Relaxed point defects in GeSi8 (P21/m)

Each is one defect in a periodic cell, named by the atoms that it adds and removes. Nearby atoms may have rearranged, and its site needn't be the most stable one. Unless it was free, the lattice is the bulk crystal's, which may come from another functional.

One interstitial Ge atom (Ge9Si64, charge -2), relaxed in r2SCAN+rVV10:
73
Lattice="6.6197 -7.7064 0.0022 6.6197 7.7064 0.0022 -2.1976 0 14.6853" pbc="T T T"
Ge 9.902 -1.919 0.022
Ge 5.82 2.881 0.042
Ge 5.773 -4.864 0.062
Ge 5.779 -0.893 0.066
Ge 5.99 6.73 0.052
Si 8.287 -2.867 2.124
Si 1.612 0.98 2.216
Si 8.215 0.967 2.231
Si 8.241 4.805 2.206
Si 5.002 -4.805 2.347
Si 11.602 -0.97 2.255
Si 4.984 2.914 2.296
Si 4.993 -0.936 2.351
Si 2.734 -0.956 2.928
Si 9.361 -0.952 2.923
Si 2.734 2.914 2.933
Si 9.363 2.883 2.957
Si 6.073 4.836 3.133
Si 6.064 -6.759 3.158
Si 6.101 -2.868 3.155
Si 6.057 1.003 3.187
Si 2.734 -0.957 5.298
Si 9.339 -0.946 5.322
Si 2.734 2.901 5.305
Si 9.365 2.896 5.322
Si 6.051 -6.736 5.485
Si 6.058 -2.87 5.477
Si 6.061 0.971 5.507
Si 6.055 4.829 5.456
Si 3.817 -2.877 6.138
Si 3.805 0.971 6.144
Si 3.811 4.831 6.133
Si 7.179 -4.801 6.217
Si 0.567 -0.958 6.217
Si 10.429 0.975 6.166
Si 7.192 2.908 6.223
Si 7.186 -0.956 6.252
Si 3.796 -2.863 8.492
Si 3.796 0.98 8.49
Si 10.427 0.983 8.502
Si 3.803 4.841 8.469
Si 7.177 -4.793 8.554
Si 0.554 -0.941 8.571
Si 7.173 -0.947 8.586
Si 7.181 2.916 8.57
Si 4.935 -4.789 9.231
Si 4.927 2.913 9.216
Si 4.932 6.757 9.236
Si 4.928 -0.944 9.257
Si 1.632 -2.862 9.417
Si 8.271 -2.875 9.403
Si 1.624 0.993 9.394
Si 8.251 0.984 9.408
Si 4.937 2.88 11.537
Si 4.93 -4.776 11.558
Si 4.922 -0.958 11.58
Si 4.901 6.748 11.556
Si 1.646 -2.871 11.787
Si 8.256 -2.875 11.804
Si 1.633 0.998 11.76
Si 8.263 0.963 11.779
Si -0.626 0.977 12.368
Si 6.013 0.964 12.415
Si 6.008 4.818 12.366
Si 2.763 -4.811 12.497
Si 6.013 -2.86 12.461
Si 2.757 -0.924 12.51
Si 2.778 2.911 12.494
Si 9.34 -0.96 12.584
Ge 5.222 4.754 14.65
Ge 5.221 -6.695 14.654
Ge 5.001 -2.877 14.658
Ge 5.193 0.972 14.674

One interstitial Si atom (Ge8Si65, charge +4), relaxed in r2SCAN+rVV10:
73
Lattice="6.6197 -7.7064 0.0022 6.6197 7.7064 0.0022 -2.1976 0 14.6853" pbc="T T T"
Ge 5.8 -4.892 0.037
Ge 5.801 2.965 0.037
Ge 5.85 6.743 0.002
Si 7.404 -0.965 1.39
Si 11.632 -0.964 2.245
Si 1.599 0.937 2.178
Si 8.219 4.845 2.18
Si 5.034 -4.839 2.295
Si 8.242 -3.034 2.297
Si 5.038 -0.963 2.348
Si 8.243 1.106 2.298
Si 5.035 2.913 2.295
Si 2.71 -0.962 2.985
Si 9.399 -0.961 3.001
Si 2.815 2.778 2.975
Si 9.433 3.003 2.977
Si 6.05 -6.77 3.185
Si 6.066 -2.944 3.215
Si 6.067 1.018 3.216
Si 6.052 4.844 3.185
Si 2.763 -0.963 5.342
Si 2.757 2.88 5.337
Si 9.377 2.9 5.339
Si 9.38 -0.964 5.359
Si 6.068 -6.75 5.501
Si 6.064 -2.883 5.54
Si 6.064 0.955 5.54
Si 6.069 4.822 5.501
Si 7.197 -4.824 6.212
Si 3.81 -2.883 6.182
Si 0.575 -0.964 6.215
Si 7.205 -0.964 6.245
Si 3.81 0.957 6.181
Si 10.436 0.979 6.16
Si 7.198 2.897 6.212
Si 3.817 4.801 6.158
Si 3.83 -2.89 8.521
Si 3.83 0.965 8.521
Si 10.45 0.966 8.502
Si 3.83 4.815 8.5
Si 7.218 -4.814 8.552
Si 0.606 -0.964 8.557
Si 7.242 -0.964 8.581
Si 7.219 2.887 8.553
Si 4.972 -4.813 9.204
Si 4.977 -0.962 9.197
Si 4.972 2.888 9.203
Si 4.969 6.744 9.188
Si 1.653 -2.895 9.383
Si 8.277 -2.899 9.409
Si 1.653 0.968 9.383
Si 8.277 0.972 9.409
Si 4.981 -4.825 11.53
Si 5.026 -0.963 11.523
Si 4.981 2.898 11.53
Si 4.974 6.742 11.512
Si 1.65 -2.922 11.756
Si 8.319 -2.891 11.779
Si 1.649 0.994 11.755
Si 8.319 0.962 11.778
Si 2.801 -0.964 12.263
Si 6.06 -2.896 12.355
Si -0.593 0.953 12.382
Si 6.061 0.969 12.355
Si 6.027 4.826 12.384
Si 2.822 -4.812 12.465
Si 9.44 -0.965 12.464
Si 2.822 2.883 12.465
Ge 5.206 -6.76 14.634
Ge 5.171 -2.989 14.595
Ge 3.341 -0.963 14.609
Ge 5.173 1.061 14.596
Ge 5.206 4.833 14.634

One interstitial Si atom (Ge8Si65, charge -2), relaxed in r2SCAN+rVV10:
73
Lattice="6.6197 -7.7064 0.0022 6.6197 7.7064 0.0022 -2.1976 0 14.6853" pbc="T T T"
Ge 5.814 -4.82 0.049
Ge 5.948 -0.964 0.03
Ge 3.184 0.108 0.005
Ge 5.807 2.913 0.024
Ge 5.781 6.717 0.049
Si 1.655 0.973 2.08
Si 8.218 -2.879 2.208
Si 4.962 -0.934 2.238
Si 8.218 0.998 2.19
Si 8.203 4.838 2.213
Si 4.993 -4.811 2.322
Si 11.597 -0.96 2.334
Si 4.966 2.892 2.278
Si 2.718 -0.942 2.904
Si 9.339 -0.942 2.915
Si 2.717 2.893 2.924
Si 9.351 2.919 2.931
Si 6.089 -6.74 3.139
Si 6.047 -2.852 3.138
Si 6.053 0.969 3.119
Si 6.042 4.805 3.166
Si 2.71 -0.951 5.303
Si 9.347 -0.939 5.286
Si 2.726 2.909 5.295
Si 9.361 2.909 5.301
Si 6.052 0.98 5.442
Si 6.056 -6.732 5.46
Si 6.042 -2.869 5.466
Si 6.051 4.833 5.486
Si 3.8 -2.873 6.148
Si 3.807 0.978 6.115
Si 10.435 0.978 6.128
Si 3.798 4.84 6.135
Si 7.171 -4.8 6.205
Si 0.556 -0.945 6.229
Si 7.181 -0.942 6.206
Si 7.19 2.903 6.208
Si 3.804 0.97 8.449
Si 7.179 -4.811 8.541
Si 3.806 -2.884 8.488
Si 10.42 0.969 8.483
Si 3.798 4.834 8.483
Si 0.556 -0.95 8.565
Si 7.173 -0.951 8.56
Si 7.184 2.898 8.557
Si 4.94 -4.816 9.226
Si 4.929 -0.949 9.217
Si 4.93 2.897 9.199
Si 4.935 6.758 9.249
Si 1.633 -2.879 9.402
Si 8.243 -2.886 9.382
Si 1.653 0.976 9.377
Si 8.252 0.969 9.404
Si 4.9 -0.942 11.538
Si 4.931 2.926 11.521
Si 4.931 -4.836 11.555
Si 4.92 6.773 11.576
Si 8.248 -2.892 11.748
Si 1.637 -2.868 11.779
Si 1.62 0.982 11.772
Si 8.257 0.975 11.774
Si 5.989 -2.878 12.362
Si 5.997 0.989 12.357
Si 6.002 4.841 12.403
Si 2.764 -4.802 12.497
Si 9.37 -0.969 12.498
Si 2.723 -0.933 12.546
Si -0.61 0.958 12.494
Si 2.77 2.896 12.474
Ge 5.211 -2.933 14.643
Ge 5.192 1.018 14.635
Si 5.01 -6.781 14.653
Ge 5.171 4.828 14.661

One interstitial Si atom (Ge8Si65, charge +3, atomic moments summing to 0.5 μB), relaxed in r2SCAN+rVV10:
73
Lattice="6.6197 -7.7064 0.0022 6.6197 7.7064 0.0022 -2.1976 0 14.6853" pbc="T T T"
Ge 5.798 -4.892 0.04
Ge 5.799 2.965 0.04
Ge 5.861 6.743 0.019
Si 7.355 -0.964 1.417
Si 1.6 0.95 2.194
Si 8.22 4.831 2.197
Si 5.038 -4.842 2.302
Si 8.267 -3.01 2.297
Si 11.664 -0.963 2.272
Si 8.266 1.083 2.297
Si 5.038 2.916 2.302
Si 5.008 -0.964 2.353
Si 2.712 -0.963 2.961
Si 9.435 -0.963 2.99
Si 2.816 2.786 2.975
Si 9.435 2.994 2.977
Si 6.077 -6.756 3.19
Si 6.069 -2.933 3.204
Si 6.068 1.006 3.203
Si 6.077 4.83 3.191
Si 2.764 -0.963 5.326
Si 2.765 2.886 5.335
Si 9.385 2.894 5.338
Si 9.384 -0.963 5.354
Si 6.073 -6.748 5.511
Si 6.071 -2.889 5.53
Si 6.071 0.961 5.529
Si 6.073 4.82 5.511
Si 7.211 -4.823 6.211
Si 3.82 -2.885 6.165
Si 0.592 -0.964 6.215
Si 7.214 -0.964 6.223
Si 3.82 0.958 6.165
Si 10.447 0.97 6.163
Si 7.211 2.895 6.211
Si 3.827 4.809 6.161
Si 3.829 -2.891 8.508
Si 3.829 0.966 8.508
Si 10.446 0.964 8.509
Si 3.826 4.817 8.507
Si 7.216 -4.806 8.553
Si 0.601 -0.964 8.558
Si 7.234 -0.964 8.564
Si 7.216 2.879 8.553
Si 4.971 -4.816 9.202
Si 4.98 -0.963 9.185
Si 4.971 2.89 9.202
Si 4.971 6.744 9.197
Si 1.653 -2.9 9.376
Si 8.277 -2.892 9.407
Si 1.653 0.973 9.375
Si 8.277 0.965 9.407
Si 4.972 -4.825 11.529
Si 5.004 -0.963 11.512
Si 4.972 2.898 11.529
Si 4.967 6.743 11.522
Si 1.641 -2.926 11.744
Si 1.641 0.998 11.743
Si 8.303 -2.886 11.779
Si 8.303 0.957 11.78
Si 2.782 -0.963 12.266
Si 6.041 -2.891 12.361
Si -0.598 0.956 12.387
Si 6.042 0.965 12.361
Si 6.022 4.823 12.39
Si 2.811 -4.816 12.466
Si 9.434 -0.964 12.479
Si 2.811 2.888 12.467
Ge 5.211 -6.756 14.644
Ge 5.159 -2.985 14.603
Ge 3.321 -0.963 14.599
Ge 5.159 1.058 14.603
Ge 5.211 4.829 14.645

Ge in place of one Si atom (Ge9Si63, charge -2), loosely relaxed in r2SCAN+rVV10:
72
Lattice="6.6197 -7.7064 0.0022 6.6197 7.7064 0.0022 -2.1976 0 14.6853" pbc="T T T"
Ge 5.879 -4.817 0.035
Ge 5.776 -0.909 0.023
Ge 5.776 6.689 0.023
Ge 5.992 2.89 0.087
Ge 2.834 2.89 1.211
Si 8.262 -2.951 2.207
Si 8.228 0.935 2.233
Si 1.642 1.025 2.205
Si 8.228 4.845 2.233
Si 5.004 -4.817 2.285
Si 5.011 -0.97 2.307
Si 11.631 -0.957 2.309
Si 4.979 2.89 2.311
Si 9.363 -0.999 2.937
Si 2.743 -0.928 2.934
Si 9.359 2.89 2.902
Si 6.096 -6.724 3.151
Si 6.096 -2.909 3.151
Si 6.051 0.968 3.169
Si 6.051 4.812 3.169
Si 2.781 2.89 4.995
Si 9.4 -0.987 5.313
Si 2.781 -0.94 5.311
Si 9.384 2.89 5.283
Si 6.091 -6.716 5.486
Si 6.091 -2.917 5.486
Si 6.041 0.957 5.507
Si 6.041 4.822 5.507
Si 3.833 -2.888 6.136
Si 10.453 0.961 6.138
Si 3.768 1.051 6.133
Si 3.769 4.729 6.133
Si 7.324 -4.816 6.16
Si 0.595 -0.959 6.198
Si 7.215 -0.968 6.2
Si 7.21 2.889 6.191
Si 7.218 -4.816 8.514
Si 3.827 -2.894 8.486
Si 3.81 0.973 8.484
Si 10.447 0.969 8.489
Si 7.216 2.89 8.543
Si 3.809 4.808 8.484
Si 0.597 -0.951 8.551
Si 7.217 -0.975 8.553
Si 4.977 -4.816 9.214
Si 4.958 -0.953 9.196
Si 4.966 2.89 9.218
Si 4.958 6.734 9.195
Si 1.656 -2.887 9.395
Si 8.266 -2.91 9.421
Si 1.646 0.984 9.419
Si 8.276 0.96 9.397
Si 4.958 -0.96 11.522
Si 4.97 2.89 11.548
Si 4.959 6.739 11.522
Si 4.964 -4.817 11.551
Si 1.67 -2.882 11.77
Si 8.264 -2.921 11.799
Si 1.643 0.994 11.796
Si 8.29 0.955 11.772
Si 5.998 -2.877 12.429
Si -0.622 0.95 12.427
Si 6.035 0.953 12.395
Si 6.035 4.827 12.395
Si 2.802 -4.817 12.491
Si 9.406 -0.993 12.467
Si 2.786 -0.933 12.465
Si 2.83 2.889 12.56
Ge 5.116 -6.842 14.668
Ge 5.116 -2.791 14.668
Ge 5.228 0.928 14.661
Ge 5.228 4.852 14.661

One interstitial Ge atom (Ge17Si128, charge +2), relaxed in r2SCAN+rVV10:
145
Lattice="13.2394 -7.7064 0.0044 -13.2394 -7.7064 -0.0044 2.1976 -7.7064 -14.6853" pbc="T T T"
Ge 1.425 -20.2 -14.66
Ge 1.433 -16.373 -14.657
Ge 8.034 -16.357 -14.654
Ge 1.431 -12.528 -14.658
Ge 8.036 -12.546 -14.654
Ge 1.425 -8.695 -14.66
Ge -5.132 -16.421 -14.638
Ge -5.139 -12.486 -14.638
Si -2.799 -18.301 -12.47
Si 3.817 -18.294 -12.48
Si -9.424 -14.45 -12.475
Si -2.801 -14.451 -12.462
Si 3.813 -14.45 -12.483
Si 10.439 -14.451 -12.483
Si -2.801 -10.6 -12.471
Si 3.817 -10.607 -12.482
Si 0.597 -20.226 -12.398
Si -6.025 -16.388 -12.372
Si 0.597 -16.375 -12.401
Si 7.212 -16.371 -12.393
Si -6.026 -12.51 -12.37
Si 0.598 -12.524 -12.401
Si 7.212 -12.528 -12.393
Si 0.597 -8.672 -12.399
Si -1.658 -16.377 -11.775
Si 4.954 -16.371 -11.772
Si -8.295 -12.516 -11.776
Si -1.658 -12.523 -11.775
Si 4.954 -12.529 -11.772
Si 11.576 -12.528 -11.774
Si -1.664 -8.668 -11.778
Si 4.945 -8.679 -11.772
Si 1.654 -18.299 -11.542
Si -4.968 -14.449 -11.54
Si 1.651 -14.45 -11.54
Si 8.279 -14.449 -11.54
Si -4.961 -10.578 -11.534
Si 1.654 -10.598 -11.542
Si 8.279 -10.614 -11.531
Si 1.643 -6.743 -11.543
Si -1.653 -16.376 -9.393
Si 4.969 -16.377 -9.391
Si -8.274 -12.523 -9.392
Si -1.653 -12.524 -9.392
Si 4.97 -12.523 -9.392
Si 11.587 -12.524 -9.389
Si -1.653 -8.671 -9.394
Si 4.967 -8.671 -9.388
Si 1.657 -18.305 -9.214
Si -4.961 -14.449 -9.21
Si 1.657 -14.449 -9.213
Si 8.289 -14.449 -9.215
Si -4.962 -10.597 -9.206
Si 1.658 -10.593 -9.215
Si 8.278 -10.595 -9.202
Si 1.657 -6.743 -9.214
Si -0.589 -18.304 -8.558
Si -0.588 -14.45 -8.555
Si -7.208 -14.45 -8.561
Si 6.041 -14.45 -8.57
Si -7.21 -10.596 -8.555
Si -0.588 -10.596 -8.558
Si 6.03 -10.597 -8.551
Si -0.59 -6.744 -8.555
Si -3.826 -16.375 -8.495
Si 2.792 -16.375 -8.503
Si -10.45 -12.523 -8.5
Si -3.826 -12.522 -8.494
Si 2.792 -12.522 -8.503
Si 9.413 -12.521 -8.489
Si -3.827 -8.67 -8.493
Si 2.79 -8.668 -8.495
Si -0.59 -14.451 -6.202
Si 6.06 -14.451 -6.219
Si -7.211 -10.603 -6.203
Si -0.59 -10.593 -6.207
Si 6.03 -10.592 -6.199
Si 12.648 -10.602 -6.202
Si -0.591 -6.745 -6.205
Si 6.027 -6.744 -6.206
Si 2.78 -16.399 -6.149
Si -3.827 -12.524 -6.142
Si 2.78 -12.501 -6.149
Si 9.416 -12.522 -6.134
Si -3.823 -8.67 -6.139
Si 2.784 -8.663 -6.143
Si 9.412 -8.669 -6.138
Si 2.783 -4.823 -6.143
Si 0.538 -16.379 -5.484
Si -6.074 -12.528 -5.492
Si 0.538 -12.522 -5.484
Si 7.165 -12.518 -5.485
Si -6.074 -8.678 -5.489
Si 0.54 -8.67 -5.48
Si 7.165 -8.667 -5.487
Si 0.539 -4.819 -5.48
Si 3.862 -14.45 -5.403
Si -2.764 -14.45 -5.303
Si -9.385 -10.607 -5.31
Si -2.762 -10.598 -5.305
Si 3.855 -10.586 -5.306
Si 10.476 -10.594 -5.301
Si -2.763 -6.743 -5.299
Si 3.855 -6.743 -5.305
Si 0.54 -16.402 -3.157
Si -6.073 -12.53 -3.166
Si 0.54 -12.499 -3.156
Si 7.195 -12.532 -3.155
Si -6.043 -8.663 -3.159
Si 0.547 -8.668 -3.153
Si 7.167 -8.664 -3.161
Si 0.546 -4.822 -3.154
Si 3.862 -14.449 -3.005
Si -2.753 -14.449 -2.922
Si -9.396 -10.627 -2.927
Si -2.744 -10.592 -2.926
Si 3.845 -10.567 -2.923
Si 10.494 -10.601 -2.921
Si -2.738 -6.743 -2.919
Si 3.854 -6.743 -2.925
Si 1.577 -14.451 -2.318
Si -5.008 -10.61 -2.308
Si 1.599 -10.589 -2.284
Si 8.229 -10.585 -2.303
Si -4.996 -6.744 -2.297
Si 1.6 -6.745 -2.29
Si 8.228 -6.744 -2.295
Si 1.597 -2.9 -2.285
Si -1.621 -12.527 -2.209
Si 5.014 -12.484 -2.239
Si -8.224 -8.709 -2.244
Si -1.612 -8.67 -2.205
Si 5.011 -8.656 -2.211
Si 11.618 -8.666 -2.204
Si -1.613 -4.816 -2.206
Si 5.011 -4.829 -2.21
Ge -9.261 -6.758 -0.396
Ge 0.735 -14.448 -0.026
Ge -5.804 -10.678 -0.04
Ge 0.773 -10.586 -0.028
Ge 7.43 -10.52 -0.036
Ge -5.808 -6.744 -0.031
Ge 0.768 -6.743 -0.033
Ge 7.402 -6.745 -0.036
Ge 0.77 -2.9 -0.03
